Relaxed structures: P63/mmc WS2(0001) on P-3m1 CaMg2As2(0001)

7 cells of WS2(0001) on 4 of CaMg2As2(0001), with [1-540] along [11-20]; the film is strained by +3.5% and +3.5% in the plane and −1.1% along its normal. The learned potential PET-MAD placed the film on the substrate, for up to three pairs of terminations. DFT then relaxed up to 6 Å on each side of the interface, with the rest of the substrate held and the rest of the film rigid, and the same atoms of each slab alone.

The interface (24 As, 12 Ca, 24 Mg, 56 S and 28 W atoms), relaxed in r2SCAN+rVV10:
144
Lattice="8.6709 0 0 -4.3354 7.5092 0 0 0 57.6" pbc="T T F"
Mg 2.165 1.256 7.162
Mg 6.5 1.256 7.162
Mg -0.003 5.011 7.162
Mg 4.333 5.011 7.162
As -0.002 2.506 7.782
As 4.334 2.506 7.782
As -2.17 6.261 7.782
As 2.166 6.261 7.782
Ca 0.004 0.004 9.616
Ca 4.339 0.004 9.616
Ca -2.164 3.759 9.616
Ca 2.171 3.759 9.616
As 2.168 1.251 11.363
As 6.503 1.251 11.363
As 0 5.006 11.363
As 4.336 5.006 11.363
Mg 0 2.503 12.182
Mg 4.335 2.503 12.182
Mg -2.168 6.258 12.182
Mg 2.168 6.258 12.182
Mg 2.168 1.252 14.084
Mg 6.503 1.252 14.084
Mg 0 5.006 14.084
Mg 4.335 5.006 14.084
As 0 2.503 14.902
As 4.335 2.503 14.902
As -2.168 6.258 14.902
As 2.168 6.258 14.902
Ca 0 0 16.682
Ca 4.335 0 16.682
Ca -2.168 3.755 16.682
Ca 2.168 3.755 16.682
As 2.168 1.252 18.462
As 6.503 1.252 18.462
As 0 5.006 18.462
As 4.335 5.006 18.462
Mg 0 2.503 19.281
Mg 4.335 2.503 19.281
Mg -2.168 6.258 19.281
Mg 2.168 6.258 19.281
Mg 2.168 1.252 21.183
Mg 6.503 1.252 21.183
Mg 0 5.006 21.183
Mg 4.335 5.006 21.183
As 0 2.504 21.988
As 4.335 2.503 21.988
As -2.168 6.257 21.988
As 2.166 6.258 21.988
Ca -2.161 3.751 23.774
Ca 2.167 3.758 23.774
Ca -4.335 7.507 23.767
Ca -0.004 7.503 23.774
As 6.485 1.232 25.536
As 2.16 1.27 25.533
As 4.359 4.999 25.533
As -0.001 5.003 25.581
Mg -0.033 2.467 26.294
Mg 4.333 2.504 26.28
Mg 2.209 6.242 26.295
Mg -2.179 6.298 26.3
S 4.965 0.638 29.001
S -0.575 1.74 28.994
S 2.506 2.806 29.001
S 5.608 3.853 29
S 0.025 4.934 29.035
S 3.09 6.016 28.995
S -2.444 7.053 28.994
W 6.83 0.299 30.523
W 1.277 1.36 30.521
W 4.36 2.431 30.535
W -1.208 3.513 30.548
W 1.872 4.58 30.549
W 4.971 5.639 30.52
W -0.591 6.712 30.548
S -0.584 1.714 32.048
S 3.119 6.02 32.049
S -2.463 7.073 32.047
S 4.982 0.647 32.062
S 2.504 2.785 32.062
S 5.593 3.864 32.06
S 0.024 4.934 32.09
S 6.837 0.286 35.167
S 1.263 1.359 35.167
S 4.359 2.432 35.167
S -1.215 3.505 35.167
S 1.882 4.577 35.167
S 4.979 5.65 35.167
S -0.595 6.723 35.167
W 4.979 0.645 36.7
W -0.595 1.718 36.7
W 2.502 2.79 36.7
W 5.598 3.863 36.7
W 0.024 4.936 36.7
W 3.121 6.008 36.7
W -2.453 7.081 36.7
S 6.836 0.286 38.232
S 1.262 1.359 38.232
S 4.359 2.432 38.232
S -1.215 3.504 38.232
S 1.882 4.577 38.232
S 4.978 5.65 38.232
S -0.596 6.722 38.232
S 4.978 0.645 41.307
S -0.597 1.717 41.307
S 2.5 2.79 41.307
S 5.597 3.863 41.307
S 0.023 4.936 41.307
S 3.12 6.008 41.307
S -2.455 7.081 41.307
W 6.837 0.287 42.84
W 1.262 1.36 42.84
W 4.359 2.432 42.84
W -1.215 3.505 42.84
W 1.882 4.578 42.84
W 4.978 5.651 42.84
W -0.596 6.723 42.84
S 4.978 0.643 44.373
S -0.597 1.716 44.373
S 2.5 2.789 44.373
S 5.597 3.862 44.373
S 0.023 4.934 44.373
S 3.119 6.007 44.373
S -2.455 7.08 44.373
S 6.842 0.287 47.436
S 1.268 1.36 47.436
S 4.365 2.433 47.436
S -1.209 3.506 47.436
S 1.888 4.578 47.436
S 4.984 5.651 47.436
S -0.59 6.724 47.436
W 4.984 0.644 48.968
W -0.591 1.717 48.968
W 2.506 2.79 48.968
W 5.603 3.862 48.968
W 0.029 4.935 48.968
W 3.126 6.008 48.968
W -2.449 7.081 48.968
S 6.843 0.286 50.501
S 1.269 1.358 50.501
S 4.365 2.431 50.501
S -1.209 3.504 50.501
S 1.888 4.577 50.501
S 4.985 5.649 50.501
S -0.589 6.722 50.501

The strained slab of P63/mmc WS2(0001) alone (56 S and 28 W atoms), relaxed in r2SCAN+rVV10:
84
Lattice="8.6709 0 0 -4.3354 7.5092 0 0 0 34.56" pbc="T T F"
S 4.99 0.622 6.54
S -0.584 1.695 6.54
S 2.513 2.768 6.54
S 5.609 3.841 6.54
S 0.035 4.913 6.54
S 3.132 5.986 6.54
S -2.442 7.059 6.54
W 6.847 0.265 8.067
W 1.273 1.338 8.067
W 4.37 2.41 8.067
W -1.204 3.483 8.067
W 1.893 4.556 8.067
W 4.989 5.629 8.067
W -0.585 6.702 8.067
S 4.99 0.622 9.595
S -0.584 1.695 9.595
S 2.513 2.768 9.595
S 5.609 3.84 9.595
S 0.035 4.913 9.595
S 3.132 5.986 9.595
S -2.442 7.059 9.595
S 6.849 0.253 12.675
S 1.275 1.325 12.675
S 4.372 2.398 12.675
S -1.202 3.471 12.675
S 1.895 4.544 12.675
S 4.991 5.617 12.675
S -0.583 6.689 12.675
W 4.992 0.611 14.207
W -0.583 1.684 14.207
W 2.514 2.757 14.207
W 5.611 3.829 14.207
W 0.037 4.902 14.207
W 3.134 5.975 14.207
W -2.441 7.048 14.207
S 6.849 0.253 15.74
S 1.275 1.325 15.74
S 4.372 2.398 15.74
S -1.203 3.471 15.74
S 1.894 4.543 15.74
S 4.991 5.616 15.74
S -0.583 6.689 15.74
S 4.99 0.611 18.815
S -0.584 1.684 18.815
S 2.513 2.756 18.815
S 5.61 3.829 18.815
S 0.036 4.902 18.815
S 3.132 5.975 18.815
S -2.442 7.048 18.815
W 6.849 0.253 20.348
W 1.275 1.326 20.348
W 4.372 2.399 20.348
W -1.202 3.471 20.348
W 1.894 4.544 20.348
W 4.991 5.617 20.348
W -0.583 6.69 20.348
S 4.99 0.61 21.881
S -0.584 1.683 21.881
S 2.513 2.755 21.881
S 5.61 3.828 21.881
S 0.035 4.901 21.881
S 3.132 5.974 21.881
S -2.442 7.046 21.881
S 6.855 0.254 24.944
S 1.281 1.327 24.944
S 4.378 2.399 24.944
S -1.196 3.472 24.944
S 1.9 4.545 24.944
S 4.997 5.618 24.944
S -0.577 6.69 24.944
W 4.996 0.611 26.476
W -0.578 1.683 26.476
W 2.519 2.756 26.476
W 5.616 3.829 26.476
W 0.042 4.901 26.476
W 3.138 5.974 26.476
W -2.436 7.047 26.476
S 6.856 0.252 28.009
S 1.282 1.325 28.009
S 4.378 2.397 28.009
S -1.196 3.47 28.009
S 1.901 4.543 28.009
S 4.998 5.616 28.009
S -0.576 6.688 28.009
